Relaxed surfaces of Mn2IrPt (Cmmm)

Miller indices refer to the conventional cell with roughly a = 5.6 Å, b = 7.3 Å, c = 2.8 Å. A slab's termination, or an adsorbate's site, needn't be the most stable one. Unless it was free, the lattice is the bulk crystal's, which may come from another functional.

A (110) slab (6 Ir, 12 Mn and 6 Pt atoms), relaxed in r2SCAN with the first 8 atoms held:
24
Lattice="5.3742 0 0 -2.5023 4.7561 0 0 0 25.4021" pbc="T T F"
Pt -0.336 1.825 11.593
Mn 2.351 1.825 11.593
Mn -1.587 4.203 11.593
Pt 1.1 4.203 11.593
Ir 1.107 0.954 13.809
Mn 3.794 0.954 13.809
Mn -0.145 3.332 13.809
Ir 2.543 3.332 13.809
Mn 3.386 1.2 7.146
Mn -0.552 3.579 7.146
Pt 0.693 1.204 7.178
Pt 2.129 3.582 7.178
Ir 2.164 0.316 9.386
Mn 4.848 0.318 9.362
Mn 0.91 2.696 9.362
Ir 3.6 2.694 9.386
Pt 2.528 0.096 16.029
Mn 5.227 0.089 16.018
Mn 1.289 2.467 16.018
Pt 3.964 2.474 16.029
Ir 0.113 1.554 18.146
Ir 1.549 3.932 18.146
Mn 2.789 1.561 18.337
Mn -1.15 3.939 18.337

A (021) slab (6 Ir, 12 Mn and 6 Pt atoms), relaxed in r2SCAN:
24
Lattice="5.3742 0 0 2.4896 4.7628 0 0 0 25.3866" pbc="T T F"
Mn 4.842 1.293 7.108
Mn 3.39 3.692 7.108
Pt 2.132 1.291 7.165
Ir 6.086 3.686 7.27
Pt 3.614 2.189 9.363
Mn 6.284 2.153 9.372
Ir 7.511 4.549 9.38
Mn 4.819 4.571 9.372
Ir 1.085 0.657 11.582
Mn 3.773 0.664 11.586
Mn 2.336 3.037 11.586
Pt 5.024 3.043 11.594
Ir 2.538 1.538 13.805
Mn 5.224 1.531 13.801
Mn 3.777 3.921 13.801
Pt 6.464 3.915 13.793
Pt 0.01 0.006 16.024
Mn 2.714 0.041 16.015
Mn 1.294 2.386 16.015
Ir 3.977 2.409 16.006
Ir 5.401 3.271 18.117
Pt 1.492 0.903 18.221
Mn 4.155 0.901 18.279
Mn 2.724 3.265 18.278

A (131) slab (14 Ir, 28 Mn and 14 Pt atoms, net moment 1.1 μB), relaxed in r2SCAN with the first 24 atoms held:
56
Lattice="5.3742 0 0 2.4769 12.1034 0 0 0 27.3843" pbc="T T F"
Ir 2.53 5.069 11.515
Mn 5.217 5.069 11.515
Mn 3.768 11.12 11.515
Ir 6.455 11.12 11.515
Mn 1.285 2.852 12.386
Pt 3.972 2.852 12.386
Pt 2.523 8.904 12.386
Mn 5.211 8.904 12.386
Mn 2.727 0.636 13.257
Ir 5.414 0.636 13.257
Ir 3.966 6.688 13.257
Mn 6.653 6.688 13.257
Mn 2.721 4.471 14.128
Pt 5.408 4.471 14.128
Pt 3.959 10.523 14.128
Mn 6.647 10.523 14.128
Ir 1.476 2.255 14.999
Mn 4.163 2.255 14.999
Mn 2.715 8.307 14.999
Ir 5.402 8.307 14.999
Mn 0.231 0.038 15.87
Pt 2.918 0.038 15.87
Pt 1.47 6.09 15.87
Mn 4.157 6.09 15.87
Mn 4.748 10.011 7.212
Pt 2.061 9.996 7.322
Mn 6.236 7.787 7.984
Ir 3.579 7.853 8.152
Mn 2.331 5.608 8.865
Pt 4.994 5.628 8.918
Pt 3.585 11.719 8.904
Mn 6.264 11.753 8.888
Mn 3.782 3.426 9.721
Mn 2.346 9.514 9.799
Ir 5.039 9.495 9.789
Ir 1.092 3.491 9.873
Pt 2.528 1.261 10.55
Mn 5.221 1.24 10.633
Pt 6.487 7.289 10.632
Mn 3.798 7.253 10.66
Mn 4.157 9.924 16.737
Ir 6.838 9.921 16.722
Mn 5.643 3.84 16.781
Ir 2.968 3.857 16.797
Pt 4.39 1.645 17.601
Pt 2.839 7.711 17.617
Mn 5.558 7.738 17.567
Mn 1.687 1.697 17.656
Ir 4.389 5.529 18.366
Ir 2.915 11.505 18.38
Mn 1.704 5.356 18.522
Mn 5.605 11.568 18.519
Pt 4.351 9.372 19.326
Mn 7.024 9.377 19.379
Ir 5.794 7.12 19.953
Mn 3.145 7.086 20.17

A (120) slab (16 Ir, 32 Mn and 16 Pt atoms), relaxed in r2SCAN with the first 20 atoms held:
64
Lattice="5.5559 0 0 0 13.3295 0 0 0 26.5597" pbc="T T F"
Mn 0 6.195 11.75
Mn 2.778 6.195 11.75
Mn 0 12.859 11.75
Mn 2.778 12.859 11.75
Ir 1.389 1.699 12.515
Ir 4.167 1.699 12.515
Pt 1.389 8.364 12.515
Pt 4.167 8.364 12.515
Mn 0 3.869 13.28
Mn 2.778 3.869 13.28
Mn 0 10.533 13.28
Mn 2.778 10.533 13.28
Ir 1.389 6.038 14.045
Ir 4.167 6.038 14.045
Pt 1.389 12.703 14.045
Pt 4.167 12.703 14.045
Mn 0 1.543 14.81
Mn 2.778 1.543 14.81
Mn 0 8.207 14.81
Mn 2.778 8.207 14.81
Mn 0 0.275 7.271
Mn 2.778 0.275 7.271
Pt 1.389 8.63 7.998
Pt 4.167 8.63 7.998
Ir 1.389 2.249 8.147
Ir 4.167 2.249 8.147
Mn 0 4.41 8.606
Mn 2.778 4.41 8.606
Mn 0 10.768 8.652
Mn 2.778 10.768 8.652
Pt 1.389 12.919 9.376
Pt 4.167 12.919 9.376
Ir 1.389 6.419 9.527
Ir 4.167 6.419 9.527
Mn 0 8.572 10.226
Mn 2.778 8.572 10.226
Mn 0 1.819 10.259
Mn 2.778 1.819 10.259
Pt 1.389 4.022 10.945
Pt 4.167 4.022 10.945
Ir 1.389 10.708 11.024
Ir 4.167 10.708 11.024
Pt 1.389 3.7 15.554
Pt 4.167 3.7 15.554
Ir 1.389 10.378 15.565
Ir 4.167 10.378 15.565
Mn 0 5.876 16.304
Mn 2.778 5.876 16.304
Mn 0 12.565 16.365
Mn 2.778 12.565 16.365
Pt 1.389 8.036 17.115
Pt 4.167 8.036 17.115
Ir 1.389 1.477 17.152
Ir 4.167 1.477 17.152
Mn 0 3.599 17.919
Mn 2.778 3.599 17.919
Mn 0 10.145 17.856
Mn 2.778 10.145 17.856
Ir 1.389 5.685 18.438
Ir 4.167 5.685 18.438
Pt 1.389 12.281 18.601
Pt 4.167 12.281 18.601
Mn 0 1.064 19.271
Mn 2.778 1.064 19.271

A (010) slab (8 Ir, 16 Mn and 8 Pt atoms), relaxed in r2SCAN:
32
Lattice="5.5559 0 0 0 5.5682 0 0 0 28.97" pbc="T T F"
Mn 0 4.118 7.416
Mn 2.778 4.118 7.416
Pt 1.389 0.117 8.937
Pt 4.167 0.117 8.937
Ir 1.389 2.732 9.062
Ir 4.167 2.732 9.062
Mn 0 4.194 10.73
Mn 2.778 4.194 10.73
Mn 0 1.37 10.885
Mn 2.778 1.37 10.885
Pt 1.389 2.808 12.647
Pt 4.167 2.808 12.647
Ir 1.389 5.549 12.649
Ir 4.167 5.549 12.649
Mn 0 1.385 14.455
Mn 2.778 1.385 14.455
Mn 0 4.169 14.515
Mn 2.778 4.169 14.515
Pt 1.389 0.024 16.323
Pt 4.167 0.024 16.323
Ir 1.389 2.765 16.321
Ir 4.167 2.765 16.321
Mn 0 4.154 18.085
Mn 2.778 4.154 18.085
Mn 0 1.41 18.24
Mn 2.778 1.41 18.24
Ir 1.389 5.517 19.908
Ir 4.167 5.517 19.908
Pt 1.389 2.901 20.033
Pt 4.167 2.901 20.033
Mn 0 1.333 21.554
Mn 2.778 1.333 21.554
